Relaxed structures from a DFT study of COF2 adsorbed on bare Cu(111)

They can include metastable forms and reference structures, such as a clean host or a free molecule. Learned potentials proposed many of the starting structures, and made any amorphous part.

A slab (1 C, 64 Cu, 2 F and 1 O atoms), relaxed in r2SCAN+rVV10 with the first 32 atoms held:
68
Lattice="10.07 0 0 -5.035 8.7209 0 0 0 23" pbc="T T F"
Cu 0 1.454 5
Cu 2.518 1.454 5
Cu 5.035 1.454 5
Cu 7.553 1.454 5
Cu -1.259 3.634 5
Cu 1.259 3.634 5
Cu 3.776 3.634 5
Cu 6.294 3.634 5
Cu -2.518 5.814 5
Cu 0 5.814 5
Cu 2.518 5.814 5
Cu 5.035 5.814 5
Cu -3.776 7.994 5
Cu -1.259 7.994 5
Cu 1.259 7.994 5
Cu 3.776 7.994 5
Cu 1.259 0.727 7.056
Cu 3.776 0.727 7.056
Cu 6.294 0.727 7.056
Cu 8.811 0.727 7.056
Cu 0 2.907 7.056
Cu 2.518 2.907 7.056
Cu 5.035 2.907 7.056
Cu 7.553 2.907 7.056
Cu -1.259 5.087 7.056
Cu 1.259 5.087 7.056
Cu 3.776 5.087 7.056
Cu 6.294 5.087 7.056
Cu -2.518 7.267 7.056
Cu 0 7.267 7.056
Cu 2.518 7.267 7.056
Cu 5.035 7.267 7.056
Cu 2.48 0.021 9.097
Cu 4.998 0.021 9.098
Cu 7.517 0.021 9.097
Cu 10.034 0.021 9.097
Cu 1.222 2.201 9.097
Cu 3.74 2.201 9.098
Cu 6.257 2.201 9.099
Cu 8.775 2.199 9.095
Cu -0.036 4.383 9.1
Cu 2.481 4.381 9.098
Cu 4.999 4.381 9.098
Cu 7.515 4.381 9.094
Cu -1.294 6.562 9.1
Cu 1.221 6.561 9.102
Cu 3.74 6.562 9.097
Cu 6.256 6.563 9.095
Cu -0.046 1.48 11.128
Cu 2.471 1.48 11.129
Cu 4.989 1.481 11.129
Cu 7.507 1.481 11.129
Cu -1.308 3.658 11.118
Cu 1.214 3.657 11.125
Cu 3.732 3.659 11.129
Cu 6.249 3.661 11.13
Cu -2.567 5.839 11.12
Cu -0.045 5.841 11.139
Cu 2.477 5.84 11.126
Cu 4.99 5.84 11.129
Cu -3.822 8.02 11.127
Cu -1.307 8.023 11.126
Cu 1.214 8.025 11.125
Cu 3.731 8.021 11.128
O 0.01 5.846 13.988
C -0.977 5.261 14.249
F -1.081 3.963 14.424
F -2.165 5.792 14.422

A slab (1 C, 64 Cu, 2 F and 1 O atoms), relaxed in r2SCAN+rVV10 with the first 32 atoms held:
68
Lattice="10.07 0 0 -5.035 8.7209 0 0 0 23" pbc="T T F"
Cu 0 1.454 5
Cu 2.518 1.454 5
Cu 5.035 1.454 5
Cu 7.553 1.454 5
Cu -1.259 3.634 5
Cu 1.259 3.634 5
Cu 3.776 3.634 5
Cu 6.294 3.634 5
Cu -2.518 5.814 5
Cu 0 5.814 5
Cu 2.518 5.814 5
Cu 5.035 5.814 5
Cu -3.776 7.994 5
Cu -1.259 7.994 5
Cu 1.259 7.994 5
Cu 3.776 7.994 5
Cu 1.259 0.727 7.056
Cu 3.776 0.727 7.056
Cu 6.294 0.727 7.056
Cu 8.811 0.727 7.056
Cu 0 2.907 7.056
Cu 2.518 2.907 7.056
Cu 5.035 2.907 7.056
Cu 7.553 2.907 7.056
Cu -1.259 5.087 7.056
Cu 1.259 5.087 7.056
Cu 3.776 5.087 7.056
Cu 6.294 5.087 7.056
Cu -2.518 7.267 7.056
Cu 0 7.267 7.056
Cu 2.518 7.267 7.056
Cu 5.035 7.267 7.056
Cu 2.48 0.022 9.096
Cu 5 0.022 9.095
Cu 7.516 0.021 9.098
Cu 10.033 0.021 9.097
Cu 1.222 2.201 9.098
Cu 3.74 2.201 9.099
Cu 6.257 2.2 9.097
Cu 8.775 2.201 9.097
Cu -0.036 4.38 9.095
Cu 2.481 4.382 9.098
Cu 4.998 4.381 9.098
Cu 7.516 4.383 9.102
Cu -1.298 6.561 9.098
Cu 1.224 6.563 9.094
Cu 3.739 6.562 9.097
Cu 6.258 6.561 9.102
Cu -0.046 1.48 11.129
Cu 2.471 1.48 11.129
Cu 4.989 1.479 11.129
Cu 7.506 1.479 11.128
Cu -1.301 3.658 11.126
Cu 1.213 3.66 11.129
Cu 3.729 3.66 11.129
Cu 6.245 3.656 11.125
Cu -2.563 5.84 11.14
Cu -0.042 5.841 11.117
Cu 2.47 5.841 11.129
Cu 4.984 5.84 11.125
Cu -3.823 8.025 11.126
Cu -1.302 8.023 11.119
Cu 1.212 8.02 11.129
Cu 3.729 8.021 11.128
O -2.571 5.827 13.987
C -1.566 6.379 14.25
F -0.396 5.809 14.424
F -1.419 7.672 14.426

A slab (1 C, 64 Cu, 2 F and 1 O atoms), relaxed in r2SCAN+rVV10 with the first 32 atoms held:
68
Lattice="10.07 0 0 -5.035 8.7209 0 0 0 23" pbc="T T F"
Cu 0 1.454 5
Cu 2.518 1.454 5
Cu 5.035 1.454 5
Cu 7.553 1.454 5
Cu -1.259 3.634 5
Cu 1.259 3.634 5
Cu 3.776 3.634 5
Cu 6.294 3.634 5
Cu -2.518 5.814 5
Cu 0 5.814 5
Cu 2.518 5.814 5
Cu 5.035 5.814 5
Cu -3.776 7.994 5
Cu -1.259 7.994 5
Cu 1.259 7.994 5
Cu 3.776 7.994 5
Cu 1.259 0.727 7.056
Cu 3.776 0.727 7.056
Cu 6.294 0.727 7.056
Cu 8.811 0.727 7.056
Cu 0 2.907 7.056
Cu 2.518 2.907 7.056
Cu 5.035 2.907 7.056
Cu 7.553 2.907 7.056
Cu -1.259 5.087 7.056
Cu 1.259 5.087 7.056
Cu 3.776 5.087 7.056
Cu 6.294 5.087 7.056
Cu -2.518 7.267 7.056
Cu 0 7.267 7.056
Cu 2.518 7.267 7.056
Cu 5.035 7.267 7.056
Cu 2.482 0.021 9.102
Cu 4.998 0.021 9.102
Cu 7.517 0.022 9.097
Cu 10.033 0.022 9.097
Cu 1.222 2.202 9.097
Cu 3.74 2.202 9.099
Cu 6.258 2.202 9.097
Cu 8.775 2.202 9.098
Cu -0.036 4.38 9.094
Cu 2.481 4.382 9.098
Cu 4.999 4.382 9.099
Cu 7.516 4.38 9.095
Cu -1.295 6.565 9.098
Cu 1.224 6.562 9.096
Cu 3.74 6.562 9.098
Cu 6.256 6.562 9.096
Cu -0.046 1.481 11.128
Cu 2.47 1.484 11.126
Cu 4.991 1.484 11.125
Cu 7.508 1.481 11.128
Cu -1.304 3.661 11.13
Cu 1.212 3.661 11.129
Cu 3.73 3.662 11.129
Cu 6.249 3.661 11.129
Cu -2.564 5.838 11.12
Cu -0.044 5.837 11.117
Cu 2.472 5.841 11.129
Cu 4.989 5.841 11.129
Cu -3.825 8.02 11.126
Cu -1.304 8.021 11.138
Cu 1.217 8.019 11.126
Cu 3.731 8.021 11.129
O -1.149 8.052 13.991
C -1.249 6.908 14.25
F -0.255 6.069 14.432
F -2.373 6.249 14.414

A slab (1 C, 64 Cu, 2 F and 1 O atoms), relaxed in rev-vdW-DF2 with the first 32 atoms held:
68
Lattice="10.204 0 0 -5.102 8.8369 0 0 0 23.3059" pbc="T T F"
Cu 0 1.473 5.066
Cu 2.551 1.473 5.066
Cu 5.102 1.473 5.066
Cu 7.653 1.473 5.066
Cu -1.276 3.682 5.066
Cu 1.276 3.682 5.066
Cu 3.826 3.682 5.066
Cu 6.378 3.682 5.066
Cu -2.551 5.891 5.066
Cu 0 5.891 5.066
Cu 2.551 5.891 5.066
Cu 5.102 5.891 5.066
Cu -3.826 8.1 5.066
Cu -1.276 8.1 5.066
Cu 1.276 8.1 5.066
Cu 3.826 8.1 5.066
Cu 1.276 0.737 7.15
Cu 3.826 0.737 7.15
Cu 6.378 0.737 7.15
Cu 8.928 0.737 7.15
Cu 0 2.946 7.15
Cu 2.551 2.946 7.15
Cu 5.102 2.946 7.15
Cu 7.653 2.946 7.15
Cu -1.276 5.155 7.15
Cu 1.276 5.155 7.15
Cu 3.826 5.155 7.15
Cu 6.378 5.155 7.15
Cu -2.551 7.364 7.15
Cu 0 7.364 7.15
Cu 2.552 7.364 7.15
Cu 5.102 7.364 7.15
Cu 2.518 0.02 9.215
Cu 5.071 0.02 9.214
Cu 7.62 0.019 9.217
Cu 10.171 0.02 9.216
Cu 1.243 2.229 9.217
Cu 3.794 2.228 9.217
Cu 6.345 2.228 9.216
Cu 8.896 2.228 9.216
Cu -0.032 4.437 9.215
Cu 2.518 4.438 9.217
Cu 5.069 4.438 9.217
Cu 7.62 4.437 9.217
Cu -1.309 6.647 9.213
Cu 1.244 6.648 9.214
Cu 3.794 6.647 9.217
Cu 6.344 6.647 9.218
Cu -0.039 1.497 11.278
Cu 2.512 1.496 11.277
Cu 5.063 1.496 11.277
Cu 7.614 1.496 11.277
Cu -1.313 3.705 11.275
Cu 1.236 3.706 11.277
Cu 3.787 3.705 11.278
Cu 6.338 3.704 11.276
Cu -2.589 5.915 11.275
Cu -0.038 5.916 11.269
Cu 2.511 5.915 11.278
Cu 5.061 5.915 11.276
Cu -3.865 8.126 11.276
Cu -1.313 8.124 11.27
Cu 1.236 8.124 11.278
Cu 3.787 8.124 11.277
O -2.63 5.888 14.415
C -1.611 6.439 14.648
F -0.425 5.861 14.8
F -1.447 7.748 14.803

A slab (1 C, 64 Cu, 2 F and 1 O atoms), relaxed in vdW-DF2 with the first 32 atoms held:
68
Lattice="10.6168 0 0 -5.3084 9.1944 0 0 0 24.2489" pbc="T T F"
Cu 0 1.533 5.271
Cu 2.655 1.533 5.271
Cu 5.308 1.533 5.271
Cu 7.963 1.533 5.271
Cu -1.327 3.831 5.271
Cu 1.327 3.831 5.271
Cu 3.981 3.831 5.271
Cu 6.636 3.831 5.271
Cu -2.655 6.13 5.271
Cu 0 6.13 5.271
Cu 2.655 6.13 5.271
Cu 5.308 6.13 5.271
Cu -3.981 8.428 5.271
Cu -1.327 8.428 5.271
Cu 1.327 8.428 5.271
Cu 3.981 8.428 5.271
Cu 1.327 0.766 7.439
Cu 3.981 0.766 7.439
Cu 6.636 0.766 7.439
Cu 9.289 0.766 7.439
Cu 0 3.065 7.439
Cu 2.655 3.065 7.439
Cu 5.308 3.065 7.439
Cu 7.963 3.065 7.439
Cu -1.327 5.363 7.439
Cu 1.327 5.363 7.439
Cu 3.981 5.363 7.439
Cu 6.636 5.363 7.439
Cu -2.655 7.662 7.439
Cu 0 7.662 7.439
Cu 2.655 7.662 7.439
Cu 5.308 7.662 7.439
Cu 2.631 0.014 9.587
Cu 5.287 0.014 9.586
Cu 7.941 0.013 9.588
Cu 10.594 0.014 9.588
Cu 1.305 2.312 9.589
Cu 3.959 2.312 9.589
Cu 6.614 2.312 9.588
Cu 9.268 2.311 9.588
Cu -0.022 4.609 9.586
Cu 2.632 4.61 9.589
Cu 5.286 4.61 9.589
Cu 7.94 4.609 9.588
Cu -1.349 6.909 9.584
Cu 1.306 6.91 9.586
Cu 3.959 6.909 9.589
Cu 6.612 6.909 9.588
Cu -0.022 1.546 11.743
Cu 2.633 1.545 11.742
Cu 5.287 1.545 11.743
Cu 7.941 1.546 11.743
Cu -1.348 3.844 11.741
Cu 1.305 3.845 11.743
Cu 3.959 3.844 11.743
Cu 6.614 3.843 11.742
Cu -2.675 6.143 11.733
Cu -0.021 6.144 11.733
Cu 2.632 6.143 11.743
Cu 5.286 6.143 11.741
Cu -4.003 8.443 11.741
Cu -1.348 8.441 11.735
Cu 1.305 8.441 11.742
Cu 3.959 8.442 11.742
O -2.614 6.117 15.098
C -1.594 6.701 15.199
F -0.363 6.154 15.261
F -1.444 8.039 15.27

The free adsorbate (1 C, 2 F and 1 O atoms), relaxed in rev-vdW-DF2:
4
pbc="F F F"
C -0.089 -0.043 0.002
O -1.149 -0.558 0.029
F 0.811 -0.044 0.981
F 0.426 0.645 -1.012

The free adsorbate (1 C, 2 F and 1 O atoms), relaxed in vdW-DF2:
4
pbc="F F F"
C -0.095 -0.046 0.002
O -1.155 -0.56 0.029
F 0.819 -0.046 0.993
F 0.43 0.652 -1.025
